Relaxed surfaces of SrRhAsF (P4/nmm)

Miller indices refer to the conventional cell with roughly a = 4.1 Å, c = 8.6 Å. A slab's termination, or an adsorbate's site, needn't be the most stable one. Unless it was free, the lattice is the bulk crystal's, which may come from another functional.

A (101) slab (4 As, 4 F, 4 Rh and 4 Sr atoms), relaxed in RPBE:
16
Lattice="4.2238 0 0 0 9.748 0 0 0 22.2414" pbc="T T F"
As 3.168 2.039 7.727
F 3.168 7.617 8.181
Rh 1.056 2.692 8.615
Sr 1.056 8.896 8.713
Sr 3.168 5.354 9.443
F 1.056 6.552 10.081
Rh 3.168 1.769 10.28
As 1.056 2.871 10.97
As 3.168 9.304 11.271
Rh 1.056 0.658 11.961
F 3.168 5.623 12.161
Sr 1.056 6.822 12.798
Sr 3.168 3.279 13.528
Rh 3.168 9.484 13.627
F 1.056 4.559 14.06
As 1.056 0.389 14.514

A (101) slab with C added as an adsorbate (8 As, 1 C, 8 F, 8 Rh and 8 Sr atoms), relaxed in RPBE with the first 16 atoms held:
33
Lattice="8.4475 0 0 0 9.748 0 0 0 22.2414" pbc="T T F"
As 3.168 2.036 6.476
As 7.392 2.036 6.476
F 3.168 7.615 6.933
F 7.392 7.615 6.933
Rh 1.056 2.69 7.363
Rh 5.28 2.69 7.363
Sr 1.056 8.895 7.465
Sr 5.28 8.895 7.465
Sr 3.168 5.353 8.194
Sr 7.392 5.353 8.194
F 1.056 6.552 8.831
F 5.28 6.552 8.831
Rh 3.168 1.768 9.029
Rh 7.392 1.768 9.029
As 1.056 2.871 9.718
As 5.28 2.871 9.718
As 3.176 9.291 10.056
As 7.382 9.291 10.054
Rh 1.056 0.691 10.711
Rh 5.279 0.664 10.788
F 3.18 5.632 10.896
F 7.374 5.637 10.891
Sr 1.052 6.773 11.46
Sr 5.277 6.797 11.538
Sr 3.126 3.243 12.297
Sr 7.428 3.237 12.299
Rh 3.039 9.641 12.431
Rh 7.517 9.647 12.428
C 1.05 0.863 12.706
F 1.051 4.572 12.791
F 5.276 4.561 12.8
As 5.277 0.41 13.274
As 1.055 9.052 13.923

A (101) slab with C added as an adsorbate (8 As, 1 C, 8 F, 8 Rh and 8 Sr atoms), relaxed in RPBE with the first 16 atoms held:
33
Lattice="8.4475 0 0 0 9.748 0 0 0 22.2414" pbc="T T F"
As 3.168 2.036 6.476
As 7.392 2.036 6.476
F 3.168 7.615 6.933
F 7.392 7.615 6.933
Rh 1.056 2.69 7.363
Rh 5.28 2.69 7.363
Sr 1.056 8.895 7.465
Sr 5.28 8.895 7.465
Sr 3.168 5.353 8.194
Sr 7.392 5.353 8.194
F 1.056 6.552 8.831
F 5.28 6.552 8.831
Rh 3.168 1.768 9.029
Rh 7.392 1.768 9.029
As 1.056 2.871 9.718
As 5.28 2.871 9.718
As 3.213 9.293 10.04
As 7.347 9.293 10.04
Rh 1.056 0.657 10.69
Rh 5.28 0.689 10.846
F 3.18 5.65 10.925
F 7.379 5.65 10.925
Sr 1.056 6.82 11.478
Sr 5.28 6.883 11.505
Sr 3.192 3.339 12.213
Sr 7.367 3.339 12.213
Rh 3.031 9.612 12.452
Rh 7.528 9.613 12.452
C 1.056 0.335 12.647
F 1.056 4.491 12.784
F 5.28 4.606 12.791
As 5.28 0.329 13.305
As 1.056 8.87 14.141

A (101) slab (8 As, 8 F, 8 Rh and 8 Sr atoms), relaxed in RPBE with the first 16 atoms held:
32
Lattice="8.4475 0 0 0 9.748 0 0 0 22.2414" pbc="T T F"
As 3.168 2.036 6.476
As 7.392 2.036 6.476
F 3.168 7.615 6.933
F 7.392 7.615 6.933
Rh 1.056 2.69 7.363
Rh 5.28 2.69 7.363
Sr 1.056 8.895 7.465
Sr 5.28 8.895 7.465
Sr 3.168 5.353 8.194
Sr 7.392 5.353 8.194
F 1.056 6.552 8.831
F 5.28 6.552 8.831
Rh 3.168 1.768 9.029
Rh 7.392 1.768 9.029
As 1.056 2.871 9.718
As 5.28 2.871 9.718
As 3.167 9.299 10.021
As 7.393 9.299 10.021
Rh 1.056 0.657 10.704
Rh 5.28 0.655 10.703
F 3.168 5.614 10.914
F 7.391 5.614 10.914
Sr 1.056 6.808 11.555
Sr 5.28 6.809 11.551
Sr 3.17 3.262 12.27
Sr 7.39 3.262 12.271
Rh 3.169 9.489 12.373
Rh 7.391 9.489 12.373
F 1.056 4.534 12.808
F 5.28 4.543 12.81
As 1.056 0.386 13.259
As 5.28 0.396 13.258

A (101) slab with CH3 added as an adsorbate (8 As, 1 C, 8 F, 3 H, 8 Rh and 8 Sr atoms), relaxed in RPBE with the first 16 atoms held:
36
Lattice="8.4475 0 0 0 9.748 0 0 0 22.2414" pbc="T T F"
As 3.168 2.036 6.476
As 7.392 2.036 6.476
F 3.168 7.615 6.933
F 7.392 7.615 6.933
Rh 1.056 2.69 7.363
Rh 5.28 2.69 7.363
Sr 1.056 8.895 7.465
Sr 5.28 8.895 7.465
Sr 3.168 5.353 8.194
Sr 7.392 5.353 8.194
F 1.056 6.552 8.831
F 5.28 6.552 8.831
Rh 3.168 1.768 9.029
Rh 7.392 1.768 9.029
As 1.056 2.871 9.718
As 5.28 2.871 9.718
As 7.395 9.302 10.04
As 3.168 9.289 10.059
Rh 1.087 0.674 10.746
Rh 5.259 0.67 10.724
F 3.164 5.607 10.867
F 7.39 5.646 10.906
Sr 1.064 6.836 11.504
Sr 5.257 6.834 11.524
Sr 3.171 3.327 12.236
Sr 7.392 3.347 12.222
Rh 7.385 9.603 12.386
Rh 3.167 9.341 12.487
F 1.051 4.578 12.785
F 5.288 4.57 12.777
As 1.054 0.449 13.243
As 5.275 0.524 13.21
H 2.837 6.736 13.623
C 3.364 7.678 13.872
H 4.408 7.396 14.106
H 2.939 8.003 14.831
